Relaxed structures from a DFT study of tBuOH adsorbed on bare TiN(100)

They can include metastable forms and reference structures, such as a clean host or a free molecule. Learned potentials proposed many of the starting structures, and made any amorphous part.

A slab (C4H10N52OTi52), relaxed in r2SCAN+rVV10 with the first 52 atoms held:
119
Lattice="10.77 0 0 0 10.77 0 0 0 27" pbc="T T F"
N 0 0 5
Ti 2.071 0.414 5
N 4.142 0.828 5
Ti 6.213 1.243 5
N 8.285 1.657 5
Ti 10.356 2.071 5
N 1.657 2.485 5
Ti 3.728 2.9 5
N 5.799 3.314 5
Ti 7.87 3.728 5
N 9.941 4.142 5
Ti 1.243 4.557 5
N 3.314 4.971 5
Ti 5.385 5.385 5
N 7.456 5.799 5
Ti 9.527 6.213 5
N 0.828 6.628 5
Ti 2.9 7.042 5
N 4.971 7.456 5
Ti 7.042 7.87 5
N 9.113 8.285 5
Ti 0.414 8.699 5
N 2.485 9.113 5
Ti 4.557 9.527 5
N 6.628 9.941 5
Ti 8.699 10.356 5
Ti 0 0 7.112
N 2.071 0.414 7.112
Ti 4.142 0.828 7.112
N 6.213 1.243 7.112
Ti 8.285 1.657 7.112
N 10.356 2.071 7.112
Ti 1.657 2.485 7.112
N 3.728 2.9 7.112
Ti 5.799 3.314 7.112
N 7.87 3.728 7.112
Ti 9.941 4.142 7.112
N 1.243 4.557 7.112
Ti 3.314 4.971 7.112
N 5.385 5.385 7.112
Ti 7.456 5.799 7.112
N 9.527 6.213 7.112
Ti 0.828 6.628 7.112
N 2.9 7.042 7.112
Ti 4.971 7.456 7.112
N 7.042 7.87 7.112
Ti 9.113 8.285 7.112
N 0.414 8.699 7.112
Ti 2.485 9.113 7.112
N 4.557 9.527 7.112
Ti 6.628 9.941 7.112
N 8.699 10.356 7.112
N 0.001 0 9.239
Ti 2.071 0.416 9.219
N 4.142 0.832 9.239
Ti 6.213 1.243 9.22
N 8.284 1.658 9.238
Ti 10.355 2.071 9.222
N 1.657 2.485 9.236
Ti 3.725 2.914 9.231
N 5.797 3.314 9.24
Ti 7.867 3.727 9.217
N 9.943 4.143 9.236
Ti 1.255 4.558 9.226
N 3.313 4.971 9.245
Ti 5.371 5.383 9.225
N 7.454 5.799 9.239
Ti 9.532 6.214 9.22
N 0.83 6.628 9.236
Ti 2.902 7.029 9.235
N 4.971 7.455 9.238
Ti 7.043 7.87 9.22
N 9.114 8.285 9.238
Ti 0.416 8.7 9.222
N 2.487 9.111 9.243
Ti 4.557 9.526 9.219
N 6.627 9.942 9.237
Ti 8.699 10.357 9.22
Ti 4.144 0.831 11.227
Ti 8.284 1.658 11.229
Ti 1.656 2.478 11.228
Ti 5.802 3.318 11.23
Ti 9.936 4.141 11.221
Ti 7.46 5.799 11.227
Ti 0.821 6.633 11.225
Ti 4.982 7.458 11.224
Ti 9.111 8.285 11.228
Ti 2.487 9.125 11.23
Ti 6.627 9.944 11.228
Ti -0.001 10.769 11.23
Ti 3.305 4.946 11.306
N 2.071 0.413 11.388
N 6.215 1.242 11.383
N 10.353 2.071 11.386
N 3.73 2.891 11.383
N 7.87 3.728 11.384
N 1.229 4.553 11.359
N 5.396 5.388 11.365
N 9.528 6.213 11.387
N 2.9 7.056 11.397
N 7.043 7.872 11.384
N 0.413 8.701 11.386
N 4.559 9.529 11.383
N 8.699 10.357 11.384
H 3.247 6.221 13.457
O 3.301 5.257 13.562
H 1.494 3.219 13.737
H 0.622 5.481 13.801
H 3.122 2.838 14.351
C 2.201 3.386 14.555
C 2.487 4.87 14.707
C 1.202 5.687 14.705
H 1.42 6.758 14.754
H 1.75 2.996 15.469
H 0.584 5.433 15.569
H 4.24 4.567 15.927
C 3.314 5.144 15.956
H 3.57 6.204 16.018
H 2.758 4.873 16.855

A slab (C4H10N52OTi52), relaxed in r2SCAN+rVV10 with the first 52 atoms held:
119
Lattice="10.77 0 0 0 10.77 0 0 0 27" pbc="T T F"
N 0 0 5
Ti 2.071 0.414 5
N 4.142 0.828 5
Ti 6.213 1.243 5
N 8.285 1.657 5
Ti 10.356 2.071 5
N 1.657 2.485 5
Ti 3.728 2.9 5
N 5.799 3.314 5
Ti 7.87 3.728 5
N 9.941 4.142 5
Ti 1.243 4.557 5
N 3.314 4.971 5
Ti 5.385 5.385 5
N 7.456 5.799 5
Ti 9.527 6.213 5
N 0.828 6.628 5
Ti 2.9 7.042 5
N 4.971 7.456 5
Ti 7.042 7.87 5
N 9.113 8.285 5
Ti 0.414 8.699 5
N 2.485 9.113 5
Ti 4.557 9.527 5
N 6.628 9.941 5
Ti 8.699 10.356 5
Ti 0 0 7.112
N 2.071 0.414 7.112
Ti 4.142 0.828 7.112
N 6.213 1.243 7.112
Ti 8.285 1.657 7.112
N 10.356 2.071 7.112
Ti 1.657 2.485 7.112
N 3.728 2.9 7.112
Ti 5.799 3.314 7.112
N 7.87 3.728 7.112
Ti 9.941 4.142 7.112
N 1.243 4.557 7.112
Ti 3.314 4.971 7.112
N 5.385 5.385 7.112
Ti 7.456 5.799 7.112
N 9.527 6.213 7.112
Ti 0.828 6.628 7.112
N 2.9 7.042 7.112
Ti 4.971 7.456 7.112
N 7.042 7.87 7.112
Ti 9.113 8.285 7.112
N 0.414 8.699 7.112
Ti 2.485 9.113 7.112
N 4.557 9.527 7.112
Ti 6.628 9.941 7.112
N 8.699 10.356 7.112
N 0.001 0 9.236
Ti 2.073 0.414 9.222
N 4.143 0.827 9.239
Ti 6.214 1.241 9.222
N 8.286 1.654 9.238
Ti 10.356 2.069 9.219
N 1.656 2.485 9.239
Ti 3.728 2.899 9.221
N 5.8 3.313 9.238
Ti 7.87 3.729 9.217
N 9.94 4.145 9.242
Ti 1.241 4.556 9.221
N 3.313 4.971 9.238
Ti 5.383 5.385 9.22
N 7.456 5.8 9.239
Ti 9.525 6.228 9.233
N 0.827 6.628 9.239
Ti 2.896 7.042 9.219
N 4.973 7.456 9.24
Ti 7.056 7.873 9.227
N 9.114 8.284 9.244
Ti 0.402 8.698 9.222
N 2.484 9.113 9.239
Ti 4.561 9.527 9.219
N 6.629 9.941 9.236
Ti 8.701 10.341 9.233
Ti 0.007 0.003 11.226
Ti 4.142 0.827 11.23
Ti 8.284 1.66 11.224
Ti 1.656 2.487 11.229
Ti 5.798 3.311 11.229
Ti 9.941 4.138 11.231
Ti 3.314 4.971 11.229
Ti 7.448 5.793 11.223
Ti 0.83 6.628 11.23
Ti 4.966 7.455 11.227
Ti 2.489 9.112 11.225
Ti 6.624 9.937 11.228
Ti 9.122 8.3 11.306
N 2.074 0.415 11.385
N 6.213 1.243 11.386
N 10.356 2.072 11.388
N 3.728 2.899 11.385
N 7.868 3.727 11.384
N 1.242 4.555 11.384
N 5.383 5.383 11.385
N 9.526 6.204 11.389
N 2.899 7.041 11.385
N 7.032 7.866 11.376
N 0.43 8.705 11.358
N 4.557 9.526 11.386
N 8.698 10.365 11.376
O 9.236 8.095 13.555
H 8.864 7.215 13.696
H 9.738 10.695 13.749
H 7.392 10.094 13.798
H 6.825 8.597 14.573
H 0.203 9.708 14.571
C 9.951 10.085 14.631
C 8.963 8.934 14.714
C 7.525 9.431 14.658
H 9.858 10.724 15.511
H 7.282 10.001 15.558
H 8.516 7.24 15.986
H 10.23 7.702 15.952
C 9.209 8.086 15.952
H 9.058 8.676 16.857

A slab (C4H10N52OTi52), relaxed in r2SCAN+rVV10 with the first 52 atoms held:
119
Lattice="10.77 0 0 0 10.77 0 0 0 27" pbc="T T F"
N 0 0 5
Ti 2.071 0.414 5
N 4.142 0.828 5
Ti 6.213 1.243 5
N 8.285 1.657 5
Ti 10.356 2.071 5
N 1.657 2.485 5
Ti 3.728 2.9 5
N 5.799 3.314 5
Ti 7.87 3.728 5
N 9.941 4.142 5
Ti 1.243 4.557 5
N 3.314 4.971 5
Ti 5.385 5.385 5
N 7.456 5.799 5
Ti 9.527 6.213 5
N 0.828 6.628 5
Ti 2.9 7.042 5
N 4.971 7.456 5
Ti 7.042 7.87 5
N 9.113 8.285 5
Ti 0.414 8.699 5
N 2.485 9.113 5
Ti 4.557 9.527 5
N 6.628 9.941 5
Ti 8.699 10.356 5
Ti 0 0 7.112
N 2.071 0.414 7.112
Ti 4.142 0.828 7.112
N 6.213 1.243 7.112
Ti 8.285 1.657 7.112
N 10.356 2.071 7.112
Ti 1.657 2.485 7.112
N 3.728 2.9 7.112
Ti 5.799 3.314 7.112
N 7.87 3.728 7.112
Ti 9.941 4.142 7.112
N 1.243 4.557 7.112
Ti 3.314 4.971 7.112
N 5.385 5.385 7.112
Ti 7.456 5.799 7.112
N 9.527 6.213 7.112
Ti 0.828 6.628 7.112
N 2.9 7.042 7.112
Ti 4.971 7.456 7.112
N 7.042 7.87 7.112
Ti 9.113 8.285 7.112
N 0.414 8.699 7.112
Ti 2.485 9.113 7.112
N 4.557 9.527 7.112
Ti 6.628 9.941 7.112
N 8.699 10.356 7.112
Ti 2.072 0.413 9.22
N 4.143 0.828 9.238
Ti 6.214 1.243 9.221
N 8.286 1.654 9.239
Ti 10.356 2.068 9.219
N 1.657 2.484 9.238
Ti 3.729 2.898 9.22
N 5.801 3.314 9.238
Ti 7.871 3.73 9.22
N 9.941 4.144 9.242
Ti 1.242 4.555 9.22
N 3.314 4.971 9.238
Ti 5.387 5.385 9.223
N 7.457 5.8 9.236
Ti 9.525 6.226 9.235
N 0.827 6.627 9.238
Ti 2.897 7.042 9.216
N 4.973 7.457 9.236
Ti 7.055 7.873 9.227
N 9.113 8.284 9.245
Ti 0.4 8.696 9.225
N 2.483 9.112 9.239
Ti 4.56 9.529 9.22
N 6.629 9.942 9.236
Ti 8.7 10.341 9.231
N 0 10.768 9.24
Ti 0.004 0 11.231
Ti 4.142 0.827 11.229
Ti 8.286 1.655 11.228
Ti 1.658 2.485 11.229
Ti 5.801 3.311 11.229
Ti 9.944 4.132 11.23
Ti 3.317 4.969 11.228
Ti 7.452 5.793 11.225
Ti 0.841 6.627 11.223
Ti 4.963 7.456 11.221
Ti 2.487 9.114 11.227
Ti 6.624 9.945 11.228
Ti 9.098 8.303 11.305
N 2.073 0.414 11.384
N 6.213 1.244 11.384
N 10.358 2.071 11.386
N 3.729 2.899 11.384
N 7.87 3.726 11.386
N 1.246 4.554 11.383
N 5.385 5.384 11.387
N 9.534 6.2 11.396
N 2.899 7.041 11.383
N 7.028 7.867 11.36
N 0.426 8.701 11.364
N 4.555 9.527 11.387
N 8.697 10.364 11.384
H 9.544 7.1 13.447
O 9.22 8.009 13.56
H 6.766 9.175 13.74
H 6.843 6.752 13.807
H 8.111 10.161 14.365
C 7.479 9.294 14.562
H 8.085 5.886 14.746
C 7.463 6.786 14.707
C 8.324 8.042 14.707
H 6.908 9.47 15.475
H 6.802 6.772 15.576
H 9.832 9 15.915
H 9.842 7.233 16.018
C 9.198 8.113 15.953
H 8.584 8.157 16.854

A slab (C4H10N52OTi52), relaxed in r2SCAN+rVV10 with the first 52 atoms held:
119
Lattice="10.77 0 0 0 10.77 0 0 0 27" pbc="T T F"
N 0 0 5
Ti 2.071 0.414 5
N 4.142 0.828 5
Ti 6.213 1.243 5
N 8.285 1.657 5
Ti 10.356 2.071 5
N 1.657 2.485 5
Ti 3.728 2.9 5
N 5.799 3.314 5
Ti 7.87 3.728 5
N 9.941 4.142 5
Ti 1.243 4.557 5
N 3.314 4.971 5
Ti 5.385 5.385 5
N 7.456 5.799 5
Ti 9.527 6.213 5
N 0.828 6.628 5
Ti 2.9 7.042 5
N 4.971 7.456 5
Ti 7.042 7.87 5
N 9.113 8.285 5
Ti 0.414 8.699 5
N 2.485 9.113 5
Ti 4.557 9.527 5
N 6.628 9.941 5
Ti 8.699 10.356 5
Ti 0 0 7.112
N 2.071 0.414 7.112
Ti 4.142 0.828 7.112
N 6.213 1.243 7.112
Ti 8.285 1.657 7.112
N 10.356 2.071 7.112
Ti 1.657 2.485 7.112
N 3.728 2.9 7.112
Ti 5.799 3.314 7.112
N 7.87 3.728 7.112
Ti 9.941 4.142 7.112
N 1.243 4.557 7.112
Ti 3.314 4.971 7.112
N 5.385 5.385 7.112
Ti 7.456 5.799 7.112
N 9.527 6.213 7.112
Ti 0.828 6.628 7.112
N 2.9 7.042 7.112
Ti 4.971 7.456 7.112
N 7.042 7.87 7.112
Ti 9.113 8.285 7.112
N 0.414 8.699 7.112
Ti 2.485 9.113 7.112
N 4.557 9.527 7.112
Ti 6.628 9.941 7.112
N 8.699 10.356 7.112
Ti 2.07 0.412 9.22
N 4.141 0.829 9.238
Ti 6.212 1.244 9.22
N 8.285 1.658 9.238
Ti 10.356 2.074 9.219
N 1.656 2.488 9.239
Ti 3.728 2.899 9.221
N 5.798 3.314 9.238
Ti 7.869 3.729 9.22
N 9.942 4.144 9.24
Ti 1.242 4.571 9.231
N 3.313 4.97 9.235
Ti 5.381 5.383 9.22
N 7.459 5.8 9.239
Ti 9.541 6.216 9.225
N 0.829 6.628 9.245
Ti 2.887 7.039 9.226
N 4.969 7.455 9.236
Ti 7.045 7.87 9.217
N 9.115 8.284 9.238
Ti 0.417 8.685 9.235
N 2.485 9.112 9.236
Ti 4.555 9.528 9.222
N 6.627 9.941 9.238
Ti 8.699 10.357 9.221
N 0 10.767 9.243
Ti 10.768 0.009 11.23
Ti 4.141 0.831 11.229
Ti 8.284 1.657 11.229
Ti 1.655 2.486 11.227
Ti 5.8 3.315 11.229
Ti 9.938 4.142 11.23
Ti 3.317 4.967 11.228
Ti 7.455 5.798 11.227
Ti 4.979 7.456 11.221
Ti 9.102 8.284 11.224
Ti 2.49 9.118 11.224
Ti 6.625 9.943 11.228
Ti 0.844 6.609 11.305
N 2.071 0.415 11.386
N 6.213 1.243 11.384
N 10.354 2.071 11.386
N 3.729 2.897 11.385
N 7.869 3.728 11.384
N 1.245 4.547 11.381
N 5.387 5.385 11.387
N 9.516 6.211 11.365
N 2.914 7.045 11.359
N 7.043 7.871 11.384
N 0.409 8.71 11.399
N 4.557 9.528 11.387
N 8.696 10.358 11.384
H 0.418 7.786 13.483
O 0.742 6.874 13.561
H 3.206 5.691 13.715
H 3.119 8.109 13.838
H 1.843 4.689 14.279
C 2.478 5.543 14.52
C 1.64 6.796 14.705
C 2.51 8.045 14.743
H 1.895 8.947 14.825
H 3.034 5.326 15.433
H 3.181 8.019 15.604
H 0.137 5.801 15.89
C 0.767 6.689 15.949
H 0.121 7.566 16.037
H 1.382 6.626 16.849

A slab (C4H10N52OTi52), relaxed in rev-vdW-DF2 with the first 52 atoms held:
119
Lattice="10.7851 0 0 0 10.7851 0 0 0 27.0378" pbc="T T F"
N 0 0 5.007
Ti 2.074 0.415 5.007
N 4.148 0.829 5.007
Ti 6.222 1.245 5.007
N 8.297 1.659 5.007
Ti 10.37 2.074 5.007
N 1.659 2.489 5.007
Ti 3.733 2.904 5.007
N 5.807 3.319 5.007
Ti 7.881 3.733 5.007
N 9.955 4.148 5.007
Ti 1.245 4.563 5.007
N 3.319 4.978 5.007
Ti 5.393 5.393 5.007
N 7.466 5.807 5.007
Ti 9.54 6.222 5.007
N 0.829 6.637 5.007
Ti 2.904 7.052 5.007
N 4.978 7.466 5.007
Ti 7.052 7.881 5.007
N 9.126 8.297 5.007
Ti 0.415 8.711 5.007
N 2.489 9.126 5.007
Ti 4.563 9.54 5.007
N 6.637 9.955 5.007
Ti 8.711 10.37 5.007
Ti 0 0 7.122
N 2.074 0.415 7.122
Ti 4.148 0.829 7.122
N 6.222 1.245 7.122
Ti 8.297 1.659 7.122
N 10.37 2.074 7.122
Ti 1.659 2.489 7.122
N 3.733 2.904 7.122
Ti 5.807 3.319 7.122
N 7.881 3.733 7.122
Ti 9.955 4.148 7.122
N 1.245 4.563 7.122
Ti 3.319 4.978 7.122
N 5.393 5.393 7.122
Ti 7.466 5.807 7.122
N 9.54 6.222 7.122
Ti 0.829 6.637 7.122
N 2.904 7.052 7.122
Ti 4.978 7.466 7.122
N 7.052 7.881 7.122
Ti 9.126 8.297 7.122
N 0.415 8.711 7.122
Ti 2.489 9.126 7.122
N 4.563 9.54 7.122
Ti 6.637 9.955 7.122
N 8.711 10.37 7.122
Ti 2.074 0.417 9.228
Ti 6.222 1.245 9.229
Ti 10.37 2.074 9.231
N 1.659 2.489 9.248
Ti 3.73 2.918 9.24
Ti 7.879 3.733 9.227
N 9.957 4.148 9.25
Ti 1.257 4.564 9.237
Ti 5.378 5.39 9.235
Ti 9.544 6.222 9.229
N 0.831 6.638 9.249
Ti 2.906 7.039 9.244
Ti 7.053 7.882 9.229
Ti 0.416 8.712 9.231
Ti 4.563 9.539 9.228
Ti 8.711 10.372 9.23
N 0.001 0 9.252
N 4.148 0.833 9.252
N 8.296 1.66 9.252
N 5.806 3.319 9.254
N 3.318 4.978 9.257
N 7.464 5.807 9.253
N 4.978 7.465 9.252
N 9.127 8.296 9.251
N 2.491 9.123 9.256
N 6.637 9.956 9.251
Ti 4.151 0.832 11.242
Ti 8.296 1.66 11.244
Ti 1.658 2.481 11.241
Ti 5.811 3.322 11.245
Ti 9.95 4.147 11.236
Ti 7.47 5.808 11.242
Ti 0.822 6.642 11.238
Ti 4.989 7.469 11.239
Ti 9.123 8.296 11.243
Ti 2.49 9.137 11.246
Ti 6.637 9.958 11.243
Ti -0.001 10.784 11.245
Ti 3.311 4.954 11.318
N 2.074 0.414 11.401
N 6.224 1.244 11.397
N 10.368 2.074 11.4
N 3.736 2.895 11.398
N 7.881 3.733 11.398
N 1.231 4.559 11.377
N 5.404 5.396 11.378
N 9.541 6.222 11.401
N 2.904 7.065 11.412
N 7.053 7.883 11.398
N 0.414 8.713 11.399
N 4.566 9.543 11.397
N 8.711 10.371 11.398
H 3.237 6.257 13.479
O 3.318 5.284 13.589
H 1.558 3.202 13.799
H 0.637 5.47 13.912
H 3.211 2.842 14.392
C 2.279 3.382 14.613
C 2.545 4.875 14.764
C 1.242 5.67 14.81
H 1.442 6.753 14.872
H 1.845 2.98 15.54
H 0.647 5.389 15.692
H 4.356 4.596 15.924
C 3.413 5.156 15.99
H 3.652 6.229 16.055
H 2.892 4.864 16.913

A slab (C4H10N52OTi52), relaxed in vdW-DF2 with the first 52 atoms held:
119
Lattice="11.0371 0 0 0 11.0371 0 0 0 27.6696" pbc="T T F"
N 0 0 5.124
Ti 2.122 0.424 5.124
N 4.245 0.849 5.124
Ti 6.367 1.274 5.124
N 8.491 1.698 5.124
Ti 10.613 2.122 5.124
N 1.698 2.547 5.124
Ti 3.821 2.972 5.124
N 5.943 3.396 5.124
Ti 8.065 3.821 5.124
N 10.188 4.245 5.124
Ti 1.274 4.67 5.124
N 3.396 5.094 5.124
Ti 5.519 5.519 5.124
N 7.641 5.943 5.124
Ti 9.763 6.367 5.124
N 0.849 6.792 5.124
Ti 2.972 7.217 5.124
N 5.094 7.641 5.124
Ti 7.217 8.065 5.124
N 9.339 8.491 5.124
Ti 0.424 8.915 5.124
N 2.547 9.339 5.124
Ti 4.67 9.763 5.124
N 6.792 10.188 5.124
Ti 8.915 10.613 5.124
Ti 0 0 7.288
N 2.122 0.424 7.288
Ti 4.245 0.849 7.288
N 6.367 1.274 7.288
Ti 8.491 1.698 7.288
N 10.613 2.122 7.288
Ti 1.698 2.547 7.288
N 3.821 2.972 7.288
Ti 5.943 3.396 7.288
N 8.065 3.821 7.288
Ti 10.188 4.245 7.288
N 1.274 4.67 7.288
Ti 3.396 5.094 7.288
N 5.519 5.519 7.288
Ti 7.641 5.943 7.288
N 9.763 6.367 7.288
Ti 0.849 6.792 7.288
N 2.972 7.217 7.288
Ti 5.094 7.641 7.288
N 7.217 8.065 7.288
Ti 9.339 8.491 7.288
N 0.424 8.915 7.288
Ti 2.547 9.339 7.288
N 4.67 9.763 7.288
Ti 6.792 10.188 7.288
N 8.915 10.613 7.288
Ti 2.123 0.428 9.445
Ti 6.367 1.271 9.447
Ti 10.611 2.123 9.448
Ti 8.063 3.819 9.444
Ti 9.767 6.368 9.443
Ti 7.216 8.066 9.448
Ti 0.425 8.917 9.447
Ti 4.668 9.76 9.446
Ti 8.914 10.613 9.447
N 0.001 0 9.479
N 4.244 0.852 9.48
N 8.49 1.698 9.479
N 1.698 2.548 9.477
Ti 3.817 2.993 9.466
N 5.943 3.396 9.477
N 10.191 4.246 9.48
Ti 1.292 4.673 9.458
N 3.397 5.094 9.484
Ti 5.502 5.516 9.454
N 7.639 5.943 9.479
N 0.85 6.792 9.479
Ti 2.975 7.197 9.465
N 5.094 7.64 9.48
N 9.339 8.49 9.478
N 2.548 9.336 9.484
N 6.79 10.188 9.479
Ti 4.244 0.85 11.511
Ti 8.493 1.698 11.514
Ti 1.69 2.543 11.51
Ti 5.955 3.395 11.509
Ti 10.184 4.246 11.511
Ti 7.645 5.944 11.51
Ti 0.836 6.797 11.509
Ti 5.099 7.643 11.514
Ti 9.334 8.491 11.514
Ti 2.548 9.345 11.517
Ti 6.79 10.19 11.514
Ti 0 11.033 11.514
N 1.261 4.667 11.641
Ti 3.407 5.079 11.602
N 5.536 5.519 11.627
N 2.121 0.424 11.656
N 6.369 1.272 11.654
N 10.611 2.122 11.654
N 3.824 2.962 11.66
N 8.067 3.82 11.654
N 9.763 6.369 11.654
N 2.966 7.229 11.662
N 7.217 8.066 11.653
N 0.421 8.916 11.653
N 4.67 9.765 11.654
N 8.914 10.613 11.653
O 3.436 5.41 13.916
H 2.913 6.228 14.001
H 4.55 3.029 14.315
H 2.028 3.106 14.376
H 5.509 4.298 15.107
H 1.184 4.477 15.114
C 4.592 3.707 15.17
C 2.051 3.818 15.204
C 3.361 4.624 15.186
H 4.623 3.107 16.083
H 1.965 3.256 16.138
C 3.423 5.629 16.349
H 4.338 6.222 16.295
H 2.564 6.306 16.324
H 3.405 5.102 17.306
